Relaxed point defects in KAgLa2Te4 (P21/c)

Each is one defect in a periodic cell, named by the atoms that it adds and removes. Nearby atoms may have rearranged, and its site needn't be the most stable one. Unless it was free, the lattice is the bulk crystal's, which may come from another functional.

Te in place of one La atom (Ag8K8La15Te33, charge +1), loosely relaxed in r2SCAN:
64
Lattice="1.3559 9.3718 -8.0039 1.3559 -9.3718 -8.0039 -15.6794 0 0.0198" pbc="T T T"
La -1.192 -1.138 -14.631
K -5.436 1.155 -14
La -9.788 -1.21 -13.376
Te 0.43 1.19 -12.991
Ag -12.552 -3.527 -12.501
Te -3.401 -1.173 -12.263
Te -3.412 3.517 -12.31
Te -8.21 1.163 -11.765
Te -8.216 -3.53 -11.729
Ag 0.986 3.562 -11.536
Te -12.007 -1.172 -11.026
Te -11.857 3.638 -10.849
La -1.821 1.196 -10.65
La -1.857 -3.531 -10.649
La -1.9 5.834 -10.633
K -6.136 -5.859 -10.012
K -6.147 -1.179 -10.004
K -6.109 3.499 -10.014
La -10.438 -3.517 -9.366
La -10.416 1.095 -9.38
Te -10.325 5.829 -9.329
Te -0.283 -5.843 -9.009
Te -0.361 -1.184 -9.011
Te -0.286 3.542 -9.007
Ag -13.248 -1.192 -8.479
Ag -13.357 8.261 -8.372
Te -4.086 -8.197 -8.29
Te -4.082 -3.507 -8.286
Te -4.087 1.174 -8.312
Te -4.093 5.876 -8.252
Te -8.908 3.568 -7.807
Te -8.934 8.088 -7.798
Te -8.884 -5.889 -7.712
Te -8.887 -1.181 -7.669
Ag 0.254 -8.209 -7.558
Ag 0.242 1.182 -7.556
Te -12.609 5.834 -7.109
Te -12.613 -8.165 -6.979
Te -12.668 -3.544 -7.016
Te -12.622 1.17 -7.015
La -2.508 -5.86 -6.653
La -2.509 3.497 -6.654
La -2.567 -1.145 -6.648
K -6.791 -3.532 -6.025
K -6.791 1.169 -5.993
K -6.816 5.858 -5.997
La -11.119 -5.86 -5.358
La -11.185 -1.173 -5.362
La -11.117 3.53 -5.376
Te -1.073 -3.482 -5.006
Te -0.958 1.142 -4.998
Te -1.001 5.874 -5.042
Ag -13.995 -3.569 -4.555
Te -4.784 -1.183 -4.266
Te -4.764 3.531 -4.307
Te -9.584 1.171 -3.755
Ag -0.445 3.515 -3.56
Te -9.671 -3.522 -3.543
Te -13.305 3.492 -3.011
Te -13.248 -1.417 -2.814
La -3.205 1.199 -2.658
K -7.481 -1.148 -1.998
La -11.793 1.168 -1.375
Te -1.755 -1.18 -1.028

Te in place of one La atom (Ag8K8La15Te33, charge -1), loosely relaxed in r2SCAN:
64
Lattice="1.3559 9.3718 -8.0039 1.3559 -9.3718 -8.0039 -15.6794 0 0.0198" pbc="T T T"
La -1.207 -1.134 -14.652
K -5.502 1.135 -14.023
La -9.901 -1.23 -13.326
Te 0.414 1.196 -13.004
Ag -12.629 -3.523 -12.28
Te -3.415 -1.164 -12.284
Te -3.41 3.515 -12.321
Te -8.229 -3.517 -11.686
Te -8.213 1.148 -11.741
Ag 1.099 3.562 -11.52
Te -11.978 -5.914 -10.872
Te -12.054 -1.139 -10.89
Te -11.768 3.638 -10.904
La -1.865 -3.526 -10.678
La -1.84 1.206 -10.664
La -1.907 5.846 -10.65
K -6.158 -5.875 -10.067
K -6.166 -1.159 -10.04
K -6.239 3.599 -10.05
La -10.441 -3.507 -9.333
La -10.437 1.159 -9.342
Te -10.254 5.784 -9.286
Te -0.314 -5.851 -9.027
Te -0.374 -1.172 -9.025
Te -0.298 3.546 -9.027
Ag -13.259 -1.186 -8.354
Te -4.113 -8.204 -8.313
Te -4.032 -3.503 -8.343
Te -4.111 1.197 -8.326
Te -4.114 5.888 -8.275
Ag -13.309 8.21 -8.309
Te -8.841 -5.942 -7.822
Te -8.862 -1.136 -7.766
Te -8.936 3.515 -7.696
Te -8.973 8.061 -7.726
Ag 0.312 -8.213 -7.556
Ag 0.29 1.189 -7.564
Te -12.592 -8.142 -6.959
Te -12.664 -3.571 -7.004
Te -12.618 1.151 -6.918
Te -12.874 5.872 -6.762
La -2.515 -5.868 -6.659
La -2.566 -1.13 -6.659
La -2.54 3.517 -6.674
K -6.668 -3.526 -6.257
K -6.849 1.16 -6.003
K -6.871 5.851 -5.993
La -10.957 -5.794 -5.348
La -11.052 -1.261 -5.321
La -11.238 3.604 -5.346
Te -1.067 -3.488 -5.015
Te -0.984 1.179 -5.022
Te -1.088 5.881 -5.039
Ag -13.961 -3.559 -4.535
Te -4.774 -1.174 -4.287
Te -4.777 3.522 -4.319
Te -9.207 -3.51 -4.184
Te -9.602 1.199 -3.755
Ag -0.408 3.549 -3.564
Te -13.158 -1.487 -2.773
La -3.219 1.186 -2.664
K -7.612 -1.231 -2.052
La -11.782 1.079 -1.353
Te -1.743 -1.177 -1.03

Te in place of one La atom (Ag8K8La15Te33, charge -3), loosely relaxed in r2SCAN:
64
Lattice="1.3559 9.3718 -8.0039 1.3559 -9.3718 -8.0039 -15.6794 0 0.0198" pbc="T T T"
La -1.178 -1.126 -14.647
K -5.486 1.125 -14.127
La -9.76 -1.174 -13.304
Te 0.302 -3.492 -13.02
Te 0.353 1.209 -13.02
Ag -12.489 -3.498 -12.378
Te -3.38 3.513 -12.296
Te -3.356 -1.092 -12.229
Te -8.095 1.154 -11.925
Te -8.15 -3.519 -11.724
Ag 0.974 3.6 -11.562
Te -11.956 3.417 -11.212
Te -11.918 -1.174 -11.007
La -1.901 5.89 -10.671
La -1.88 -3.491 -10.638
La -1.823 1.226 -10.628
K -6.18 -5.854 -10.052
K -6.174 3.435 -10.137
K -6.271 -1.099 -10.01
La -10.399 -3.481 -9.392
La -10.477 5.554 -9.339
Te -0.328 -5.817 -9.024
Te -0.38 -1.155 -9.001
Te -0.334 3.605 -9.015
Ag -13.099 -1.19 -8.497
Ag -13.132 8.109 -8.504
Te -4.1 -8.192 -8.306
Te -4.124 -3.489 -8.299
Te -4.123 1.196 -8.318
Te -4.097 5.915 -8.276
Te -10.53 1.983 -8.003
Te -8.864 -5.974 -7.842
Te -8.929 8.134 -7.777
Te -8.716 -1.494 -7.625
Ag 0.085 1.251 -7.575
Te -8.354 3.918 -7.614
Ag 0.277 -8.153 -7.539
Te -12.624 -8.241 -7.074
Te -12.629 -3.582 -7.082
Te -12.692 5.805 -6.978
La -2.535 -5.825 -6.656
La -2.626 -1.131 -6.664
Te -12.995 0.967 -6.655
La -2.592 3.547 -6.656
K -6.964 1.131 -6.141
K -6.842 -3.704 -5.962
K -6.757 6.137 -5.835
La -10.997 -1.223 -5.489
La -11.046 -5.937 -5.393
La -11.007 3.482 -5.429
Te -1.079 -3.434 -5.038
Te -1.102 1.202 -5.004
Ag -13.829 -3.596 -4.546
Te -4.824 -1.16 -4.277
Te -4.792 3.557 -4.29
Te -9.572 -3.602 -3.723
Te -9.497 1.119 -3.724
Ag -0.336 3.542 -3.542
Te -13.258 -1.306 -3.013
Te -13.256 3.433 -3.014
La -3.256 1.207 -2.65
K -7.596 -1.249 -2.015
La -11.765 1.044 -1.426
Te -1.714 -1.139 -1.029

Te in place of one La atom (Ag8K8La15Te33, charge -2, atomic moments summing to 0.6 μB), loosely relaxed in r2SCAN:
64
Lattice="1.3559 9.3718 -8.0039 1.3559 -9.3718 -8.0039 -15.6794 0 0.0198" pbc="T T T"
La -1.182 -1.134 -14.646
K -5.469 1.126 -14.113
La -9.77 -1.155 -13.29
Te 0.309 -3.493 -13.02
Te 0.365 1.199 -13.021
Ag -12.51 -3.481 -12.36
Te -3.382 3.511 -12.306
Te -3.364 -1.109 -12.235
Te -8.085 1.141 -11.9
Te -8.176 -3.544 -11.737
Ag 0.965 3.575 -11.553
Te -11.945 3.43 -11.212
Te -11.92 -1.166 -10.98
La -1.9 5.876 -10.653
La -1.871 -3.498 -10.641
La -1.817 1.212 -10.64
K -6.166 -5.867 -10.067
K -6.147 3.415 -10.107
K -6.268 -1.12 -9.99
La -10.409 -3.471 -9.379
La -10.51 5.646 -9.326
Te -0.311 -5.82 -9.025
Te -0.356 -1.16 -9.001
Te -0.318 3.587 -9.012
Ag -13.121 -1.26 -8.476
Ag -13.181 8.152 -8.496
Te -4.089 -8.195 -8.319
Te -4.11 -3.493 -8.296
Te -4.09 1.182 -8.316
Te -10.722 2.162 -8.291
Te -4.105 5.897 -8.271
Te -8.838 -5.954 -7.84
Te -8.923 8.134 -7.776
Te -8.798 -1.377 -7.613
Ag 0.12 1.235 -7.569
Te -8.433 3.82 -7.59
Ag 0.283 -8.16 -7.546
Te -12.605 -8.214 -7.068
Te -12.638 -3.636 -7.046
Te -12.721 5.848 -6.966
La -2.529 -5.839 -6.664
La -2.593 -1.146 -6.66
Te -12.909 0.956 -6.699
La -2.568 3.538 -6.65
K -6.877 1.108 -6.082
K -6.844 -3.641 -5.985
K -6.763 6.097 -5.862
La -11.069 3.508 -5.452
La -10.986 -5.962 -5.39
La -11.015 -1.323 -5.409
Te -1.067 -3.461 -5.025
Te -1.051 1.19 -5.003
Ag -13.879 -3.557 -4.529
Te -4.801 -1.167 -4.275
Te -4.784 3.546 -4.297
Te -9.529 1.133 -3.794
Te -9.553 -3.627 -3.67
Ag -0.338 3.542 -3.545
Te -13.297 -1.271 -3.008
Te -13.245 3.444 -3.023
La -3.229 1.205 -2.655
K -7.568 -1.219 -2.018
La -11.75 1.069 -1.423
Te -1.72 -1.147 -1.025

K in place of one Te atom (Ag8K9La16Te31, charge +1), loosely relaxed in r2SCAN:
64
Lattice="1.3559 9.3718 -8.0039 1.3559 -9.3718 -8.0039 -15.6794 0 0.0198" pbc="T T T"
La -1.212 -1.214 -14.686
K -5.46 1.163 -13.968
La -9.911 -1.105 -13.301
Te 0.383 1.09 -13.051
Ag -12.613 -3.376 -12.419
Te -3.421 -1.185 -12.297
Te -3.392 3.425 -12.252
Te -8.214 -3.417 -11.767
Te -8.232 1.165 -11.619
Ag 0.918 3.418 -11.557
Te -11.94 3.749 -11.175
Te -11.991 -5.705 -10.853
Te -12.076 -1.147 -10.776
La -1.941 -3.527 -10.688
La -1.788 5.735 -10.693
La -1.767 1.082 -10.625
K -6.092 -5.774 -9.992
K -6.099 -1.16 -9.973
K -6.1 3.501 -9.922
La -10.266 -3.351 -9.402
La -10.58 1.298 -9.313
La -10.51 5.993 -9.32
Te -0.636 -6.057 -9.191
Te -0.22 -1.328 -8.981
Te -0.244 3.437 -9.003
Ag -13.291 8.349 -8.497
Te -4.142 -8.268 -8.298
Te -4.096 -3.546 -8.269
Te -4.03 1.089 -8.304
Te -4.032 5.807 -8.324
K -13.8 -4.815 -7.806
Te -8.928 -5.735 -7.691
Te -8.896 -1.034 -7.685
Te -8.993 3.603 -7.704
Ag 0.238 -8.304 -7.589
Ag -12.915 -1.731 -7.601
Te -8.959 8.286 -7.627
Ag 0.257 1.052 -7.544
Te -12.768 5.983 -6.979
Te -12.646 -8.028 -6.937
Te -12.644 1.188 -6.876
La -2.479 -1.26 -6.671
La -2.507 3.443 -6.683
La -2.591 -5.936 -6.626
K -6.818 -3.54 -6.006
K -6.804 1.213 -6.033
K -6.834 5.886 -6.04
La -11.22 3.625 -5.366
La -10.896 -5.86 -5.179
La -10.913 -0.959 -5.183
Te -0.871 -3.626 -5.101
Ag -13.402 -3.128 -5.08
Te -1.005 1.089 -5.008
Te -1.065 5.827 -5.015
Te -4.795 3.502 -4.375
Te -4.789 -1.354 -4.348
Te -9.529 -3.446 -3.634
Te -9.541 1.416 -3.649
Ag -0.431 3.448 -3.601
Te -13.315 -1.022 -2.999
La -3.387 1.025 -2.791
K -7.499 -1.175 -1.948
La -11.785 1.231 -1.306
Te -1.75 -1.223 -1.09

K in place of one Te atom (Ag8K9La16Te31, charge +3), loosely relaxed in r2SCAN:
64
Lattice="1.3559 9.3718 -8.0039 1.3559 -9.3718 -8.0039 -15.6794 0 0.0198" pbc="T T T"
La -1.173 -1.218 -14.648
K -5.404 1.125 -14.021
La -9.739 -1.189 -13.442
La -9.473 3.268 -13.149
Te 0.412 1.095 -13.013
Ag -12.561 -3.472 -12.519
Te -3.396 -1.219 -12.289
Te -3.419 3.47 -12.295
Te -8.061 -3.524 -11.864
Te -8.069 1.025 -11.614
Ag 0.971 3.415 -11.559
Te -11.865 -1.195 -10.995
Te -11.848 3.469 -11.028
Te -11.936 -5.744 -10.915
La -1.953 -3.606 -10.709
La -1.857 1.145 -10.681
La -1.882 5.776 -10.647
K -6.039 -5.848 -9.975
K -6.034 -1.258 -9.952
K -6.099 3.513 -9.968
La -10.102 -3.495 -9.61
La -10.368 1.133 -9.269
La -10.391 5.877 -9.345
Te -0.357 -5.965 -9.061
Ag -13.59 -0.251 -9.135
Te -0.341 8.117 -9.053
Te -0.422 -1.277 -9.001
Te -0.25 3.48 -9.026
Ag -13.269 8.324 -8.448
Te -4.082 -8.281 -8.316
Te -4.082 1.152 -8.31
Te -4.042 5.821 -8.283
Te -4.058 -3.558 -8.246
Te -8.932 -5.791 -7.697
Te -8.882 3.508 -7.721
Te -8.876 8.251 -7.748
Ag 0.255 -8.303 -7.561
Te -8.949 -1.257 -7.637
Ag 0.213 1.158 -7.526
K -14.161 -3.714 -7.419
Te -12.696 5.9 -7.061
Te -12.615 -8.077 -6.927
Te -12.602 1.075 -6.912
La -2.584 -5.979 -6.658
La -2.483 3.46 -6.659
La -2.637 -1.157 -6.629
K -6.736 5.849 -6.089
K -6.781 -3.56 -5.984
K -6.794 1.151 -6.023
La -11.163 3.583 -5.44
Te -1.051 -3.57 -5.088
La -10.899 -0.958 -5.12
Te -0.955 1.075 -4.998
Te -1.022 5.826 -4.982
Te -4.805 -1.252 -4.268
Te -4.761 3.449 -4.34
Te -9.585 -3.527 -3.759
Te -9.511 1.332 -3.657
Ag -0.42 3.442 -3.589
Ag -14.535 -3.501 -3.446
Te -13.304 -1.1 -2.994
La -3.238 1.088 -2.694
K -7.474 -1.214 -1.982
La -11.803 1.229 -1.301

K in place of one Te atom (Ag8K9La16Te31, charge -1), loosely relaxed in r2SCAN:
64
Lattice="1.3559 9.3718 -8.0039 1.3559 -9.3718 -8.0039 -15.6794 0 0.0198" pbc="T T T"
La -1.221 -1.223 -14.672
K -5.531 1.199 -14.014
La -9.782 -1.098 -13.368
Te 0.344 1.084 -13.037
Ag -12.537 -3.363 -12.47
Te -3.442 -1.209 -12.297
Te -3.435 3.432 -12.26
Te -8.168 -3.422 -11.776
Te -8.164 1.188 -11.64
Ag 0.964 3.416 -11.555
Te -12.007 -0.976 -11.129
Te -11.992 -5.674 -10.887
Te -11.99 3.439 -10.82
La -1.951 -3.558 -10.674
La -1.833 5.754 -10.683
La -1.819 1.076 -10.624
K -6.221 -5.853 -10.001
K -6.135 -1.181 -9.978
K -6.149 3.498 -9.936
La -10.344 -3.283 -9.411
La -10.492 5.944 -9.408
La -10.424 1.153 -9.274
Te -0.508 -6.031 -9.114
Te -0.29 -1.316 -9.004
Te -0.318 3.44 -9.014
Te -0.392 8.13 -9.05
Ag -13.269 8.386 -8.386
Te -4.148 -8.265 -8.307
Te -4.129 -3.579 -8.273
Te -4.071 1.096 -8.283
Te -4.066 5.812 -8.308
Ag -12.486 -1.356 -8.213
Te -9.012 -5.717 -7.679
Te -8.915 3.569 -7.71
Te -8.896 8.295 -7.75
K -14.032 -4.123 -7.586
Te -8.743 -1.136 -7.635
Ag 0.279 1.062 -7.559
Ag 0.297 -8.314 -7.549
Te -12.694 5.952 -7.013
Te -12.634 -7.964 -6.944
Te -12.668 1.291 -6.922
La -2.531 -1.263 -6.661
La -2.529 3.443 -6.659
La -2.607 -5.947 -6.624
K -6.848 5.888 -6.075
K -6.852 -3.558 -5.969
K -6.855 1.196 -5.995
La -11.159 -1.234 -5.389
La -11.149 3.571 -5.364
La -11.036 -5.79 -5.131
Te -0.958 -3.623 -5.061
Te -1.017 1.077 -5.018
Te -1.061 5.815 -4.999
Ag -13.114 -3.506 -4.54
Te -4.796 -1.293 -4.311
Te -4.816 3.491 -4.327
Te -9.613 1.235 -3.733
Te -9.441 -3.474 -3.611
Ag -0.429 3.425 -3.581
Te -13.412 -1.025 -2.924
La -3.322 1.058 -2.729
K -7.538 -1.145 -2.008
La -11.813 1.236 -1.367

K in place of one Te atom (Ag8K9La16Te31, charge -3), relaxed in r2SCAN:
64
Lattice="1.3559 9.3718 -8.0039 1.3559 -9.3718 -8.0039 -15.6794 0 0.0198" pbc="T T T"
La -1.236 -1.12 -14.725
K -5.492 1.143 -13.957
La -9.693 -1.264 -13.385
Te 0.405 1.046 -12.797
Ag -12.57 -3.609 -12.475
Te -3.445 -1.192 -12.273
Te -3.432 3.498 -12.265
Te -8.234 1.186 -11.779
Te -8.175 -3.581 -11.741
Ag 0.882 3.507 -11.481
Te -11.936 -1.217 -11.047
Te -11.975 3.256 -11.046
La -1.908 -3.563 -10.662
La -1.891 1.156 -10.648
La -1.83 5.863 -10.628
K -6.191 -5.856 -10.001
K -6.167 -1.195 -9.997
K -6.096 3.449 -9.939
La -10.491 5.89 -9.467
La -10.411 -3.551 -9.327
La -10.393 1.114 -9.347
Te -0.252 -5.714 -9.06
Te -0.365 -1.213 -8.996
Te -0.34 3.494 -8.952
Te -0.215 8.018 -9.044
Ag -13.219 -1.229 -8.519
Te -4.333 -8.189 -8.31
Te -4.102 -3.53 -8.272
Te -4.095 5.821 -8.279
Te -4.103 1.095 -8.233
Ag -12.688 8.874 -7.928
Te -8.897 3.504 -7.757
Ag -0.834 -8.269 -7.721
Te -8.881 -1.226 -7.681
Te -8.792 8.106 -7.693
Te -8.914 -5.894 -7.645
Ag 0.234 1.141 -7.504
Te -12.681 -3.656 -7.151
Te -12.619 1.102 -6.986
Te -12.642 5.822 -7.002
La -2.568 -5.987 -6.651
La -2.519 -1.237 -6.589
La -2.554 3.471 -6.622
K -13.904 -7.006 -6.52
K -6.768 -3.524 -6.009
K -6.845 1.141 -6.006
K -6.791 5.79 -5.99
La -11.103 3.487 -5.388
La -11.184 -1.272 -5.248
La -10.875 -5.488 -5.1
Te -0.98 -3.585 -5.028
Te -1.018 1.136 -4.973
Te -1.064 5.872 -5.046
Ag -13.146 -3.484 -4.29
Te -4.768 -1.196 -4.265
Te -4.79 3.464 -4.269
Te -9.543 1.133 -3.749
Ag -0.368 3.537 -3.596
Te -9.258 -3.399 -3.549
Te -13.248 3.428 -2.961
Te -13.457 -0.979 -2.876
La -3.254 1.126 -2.523
K -7.437 -1.126 -1.95
La -11.666 1.05 -1.342

K in place of one Te atom (Ag8K9La16Te31, charge +2, atomic moments summing to 0.3 μB), loosely relaxed in r2SCAN:
64
Lattice="1.3559 9.3718 -8.0039 1.3559 -9.3718 -8.0039 -15.6794 0 0.0198" pbc="T T T"
La -1.17 -1.212 -14.644
K -5.419 1.133 -14.017
La -9.735 -1.167 -13.417
Te 0.397 1.113 -13.017
Ag -12.549 -3.481 -12.5
Te -3.399 -1.212 -12.289
Te -3.418 3.473 -12.285
Te -8.134 -3.52 -11.778
Te -8.129 1.122 -11.686
Ag 0.986 3.434 -11.551
Te -11.876 -1.185 -11
Te -11.848 3.461 -11.019
Te -11.934 -5.769 -10.92
La -1.95 -3.599 -10.701
La -1.853 1.152 -10.674
La -1.891 5.788 -10.633
K -6.088 -5.88 -10.011
K -6.086 -1.218 -9.977
K -6.102 3.506 -9.963
La -10.224 -3.494 -9.423
La -10.346 1.142 -9.295
La -10.396 5.875 -9.335
Te -0.365 -5.955 -9.058
Te -0.425 -1.27 -9
Ag -13.541 -0.35 -9.043
Te -0.263 3.486 -9.023
Te -0.339 8.125 -9.039
Ag -13.244 8.302 -8.435
Te -4.08 -8.279 -8.313
Te -4.08 -3.555 -8.263
Te -4.083 1.157 -8.31
Te -4.051 5.828 -8.264
Te -8.838 -5.857 -7.725
Te -8.846 -1.193 -7.673
Te -8.872 3.512 -7.709
Te -8.863 8.233 -7.73
Ag 0.283 -8.291 -7.554
Ag 0.251 1.164 -7.524
K -14.105 -3.72 -7.395
Te -12.6 -8.075 -6.957
Te -12.675 5.889 -7.036
Te -12.584 1.112 -6.921
La -2.591 -5.964 -6.661
La -2.488 3.462 -6.654
La -2.646 -1.159 -6.637
K -6.775 5.851 -6.051
K -6.789 -3.554 -5.985
K -6.798 1.157 -6.011
La -11.135 3.566 -5.398
La -10.891 -5.925 -5.269
La -10.976 -1.152 -5.261
Te -1.078 -3.561 -5.08
Te -0.969 1.079 -5.006
Te -1.026 5.825 -4.981
Te -4.799 -1.242 -4.26
Te -4.766 3.45 -4.331
Te -9.518 -3.531 -3.684
Te -9.56 1.226 -3.732
Ag -14.437 -3.518 -3.614
Ag -0.41 3.438 -3.58
Te -13.309 -1.115 -2.99
La -3.228 1.089 -2.685
K -7.481 -1.195 -1.981
La -11.768 1.201 -1.335

K in place of one Te atom (Ag8K9La16Te31, charge -2, atomic moments summing to 0.5 μB), relaxed in r2SCAN:
64
Lattice="1.3559 9.3718 -8.0039 1.3559 -9.3718 -8.0039 -15.6794 0 0.0198" pbc="T T T"
La -1.256 -1.214 -14.671
K -5.49 1.143 -13.979
La -9.69 -1.277 -13.378
Te 0.359 1.085 -12.903
Ag -12.533 -3.61 -12.467
Te -3.451 -1.204 -12.262
Te -3.438 3.507 -12.253
Te -8.227 1.191 -11.786
Te -8.175 -3.59 -11.731
Ag 0.9 3.495 -11.498
Te -11.949 -1.21 -11.053
Te -11.976 3.26 -11.061
La -1.923 -3.564 -10.657
La -1.894 1.156 -10.638
La -1.833 5.853 -10.624
K -6.194 -5.88 -9.991
K -6.199 -1.189 -10
K -6.125 3.451 -9.936
La -10.494 5.89 -9.464
La -10.394 1.113 -9.36
La -10.416 -3.551 -9.332
Te -0.308 -5.79 -9.023
Te -0.365 -1.215 -9.02
Te -0.331 3.484 -8.971
Te -0.265 8.09 -9
Ag -13.204 -1.227 -8.518
Te -4.195 -8.192 -8.278
Te -4.11 -3.512 -8.268
Te -4.098 5.811 -8.272
Te -4.095 1.104 -8.245
Ag -12.675 8.86 -7.932
Te -8.91 3.497 -7.759
Ag -0.788 -8.259 -7.718
Te -8.912 -5.896 -7.652
Te -8.893 -1.224 -7.683
Te -8.793 8.113 -7.696
Ag 0.262 1.132 -7.518
Te -12.686 -3.653 -7.144
Te -12.618 1.103 -6.987
Te -12.66 5.82 -7.012
La -2.596 -5.875 -6.607
La -2.512 -1.219 -6.602
La -2.539 3.466 -6.621
K -13.839 -7.016 -6.526
K -6.794 -3.514 -6.01
K -6.865 1.139 -6.017
K -6.836 5.781 -5.999
La -11.106 3.497 -5.385
La -11.182 -1.271 -5.244
La -10.849 -5.469 -5.089
Te -0.971 -3.558 -5.001
Te -0.993 1.131 -4.983
Te -1.054 5.845 -5.002
Ag -13.157 -3.483 -4.294
Te -4.765 -1.209 -4.274
Te -4.79 3.469 -4.28
Te -9.543 1.136 -3.749
Te -9.256 -3.381 -3.536
Ag -0.364 3.506 -3.547
Te -13.259 3.423 -2.955
Te -13.463 -0.989 -2.878
La -3.249 1.118 -2.634
K -7.432 -1.097 -1.932
La -11.666 1.047 -1.351

K in place of one La atom (Ag8K9La15Te32, charge -2), relaxed in r2SCAN:
64
Lattice="1.3559 9.3718 -8.0039 1.3559 -9.3718 -8.0039 -15.6794 0 0.0198" pbc="T T T"
La -1.207 -1.161 -14.639
K -5.452 1.172 -14.08
La -9.783 -1.156 -13.299
Te 0.357 1.164 -13.01
Ag -12.536 -3.549 -12.446
Te -3.397 3.501 -12.278
Te -3.407 -1.158 -12.246
Te -8.081 1.181 -11.907
Te -8.207 -3.514 -11.702
Ag 0.976 3.518 -11.537
Te -11.94 3.588 -11.054
Te -12.02 -1.223 -11.036
La -1.886 -3.525 -10.635
La -1.84 1.185 -10.63
La -1.886 5.84 -10.638
K -6.177 -5.839 -10.023
K -6.239 -1.145 -10
K -6.216 3.479 -9.99
La -10.438 -3.447 -9.349
K -10.312 1.179 -9.324
La -10.445 5.839 -9.342
Te -0.31 -5.846 -9.012
Te -0.372 -1.185 -8.999
Te -0.319 3.529 -8.998
Ag -13.182 -1.132 -8.453
Ag -13.198 8.198 -8.456
Te -4.083 -8.201 -8.307
Te -4.101 -3.509 -8.271
Te -4.106 1.165 -8.302
Te -4.099 5.87 -8.266
Te -8.872 -5.876 -7.767
Te -8.888 8.224 -7.722
Te -8.781 -1.341 -7.589
Te -8.783 3.702 -7.611
Ag 0.287 -8.2 -7.538
Ag 0.299 1.171 -7.531
Te -12.615 -8.175 -7.002
Te -12.672 -3.525 -7.019
Te -12.686 5.84 -7.002
Te -12.67 1.152 -6.836
La -2.552 3.5 -6.651
La -2.525 -5.859 -6.642
La -2.583 -1.156 -6.641
K -6.832 -3.604 -5.952
K -6.884 1.179 -6.042
K -6.841 5.958 -5.946
La -11.081 -1.19 -5.394
La -11.072 3.512 -5.42
La -11.071 -5.861 -5.334
Te -1.057 -3.49 -5.009
Te -1.027 1.168 -5.004
Te -1.063 5.854 -5.017
Ag -13.859 -3.452 -4.467
Te -4.783 -1.178 -4.253
Te -4.781 3.526 -4.289
Te -9.543 -3.542 -3.674
Te -9.526 1.18 -3.731
Ag -0.348 3.516 -3.538
Te -13.326 -1.124 -2.985
Te -13.255 3.485 -2.975
La -3.213 1.187 -2.651
K -7.545 -1.184 -2.002
La -11.75 1.151 -1.365
Te -1.725 -1.181 -1.005

K in place of one La atom (Ag8K9La15Te32, charge -1, atomic moments summing to 0.6 μB), relaxed in r2SCAN:
64
Lattice="1.3559 9.3718 -8.0039 1.3559 -9.3718 -8.0039 -15.6794 0 0.0198" pbc="T T T"
La -1.205 -1.154 -14.639
K -5.437 1.174 -14.071
La -9.783 -1.154 -13.317
Te 0.383 1.161 -12.998
Ag -12.551 -3.543 -12.452
Te -3.394 3.503 -12.274
Te -3.397 -1.157 -12.239
Te -8.096 1.182 -11.913
Te -8.217 -3.505 -11.707
Ag 0.967 3.517 -11.537
Te -11.949 3.59 -11.058
Te -12.036 -1.226 -11.03
La -1.888 -3.534 -10.629
La -1.834 1.186 -10.631
La -1.886 5.844 -10.635
K -6.169 -5.838 -10.023
K -6.224 -1.147 -10.001
K -6.203 3.48 -9.989
La -10.433 -3.464 -9.346
K -10.311 1.178 -9.326
La -10.444 5.849 -9.34
Te -0.294 -5.842 -9.005
Te -0.358 -1.184 -8.995
Te -0.298 3.53 -8.993
Te -0.362 8.191 -9.004
Ag -13.197 -1.133 -8.453
Ag -13.209 8.192 -8.465
Te -4.082 -8.197 -8.305
Te -4.1 -3.502 -8.262
Te -4.096 1.165 -8.3
Te -4.098 5.868 -8.261
Te -8.875 -5.877 -7.769
Te -8.894 8.227 -7.722
Te -8.788 -1.343 -7.597
Te -8.797 3.704 -7.614
Ag 0.275 -8.197 -7.537
Ag 0.29 1.176 -7.532
Te -12.625 -8.18 -7.01
Te -12.687 -3.525 -7.023
Te -12.697 5.837 -7.01
Te -12.679 1.143 -6.837
La -2.519 -5.859 -6.644
La -2.581 -1.153 -6.634
La -2.546 3.494 -6.644
K -6.87 1.177 -6.038
K -6.821 -3.598 -5.947
K -6.83 5.957 -5.944
La -11.07 -1.201 -5.388
La -11.075 3.522 -5.408
La -11.072 -5.864 -5.349
Te -1.044 -3.49 -5.003
Te -1.002 1.159 -4.997
Te -1.054 5.859 -5.011
Ag -13.872 -3.456 -4.474
Te -4.785 -1.18 -4.254
Te -4.778 3.526 -4.29
Te -9.552 -3.547 -3.675
Te -9.535 1.182 -3.739
Ag -0.365 3.516 -3.543
Te -13.344 -1.13 -3.001
Te -13.271 3.488 -2.986
La -3.208 1.189 -2.651
K -7.54 -1.183 -2.001
La -11.757 1.154 -1.367
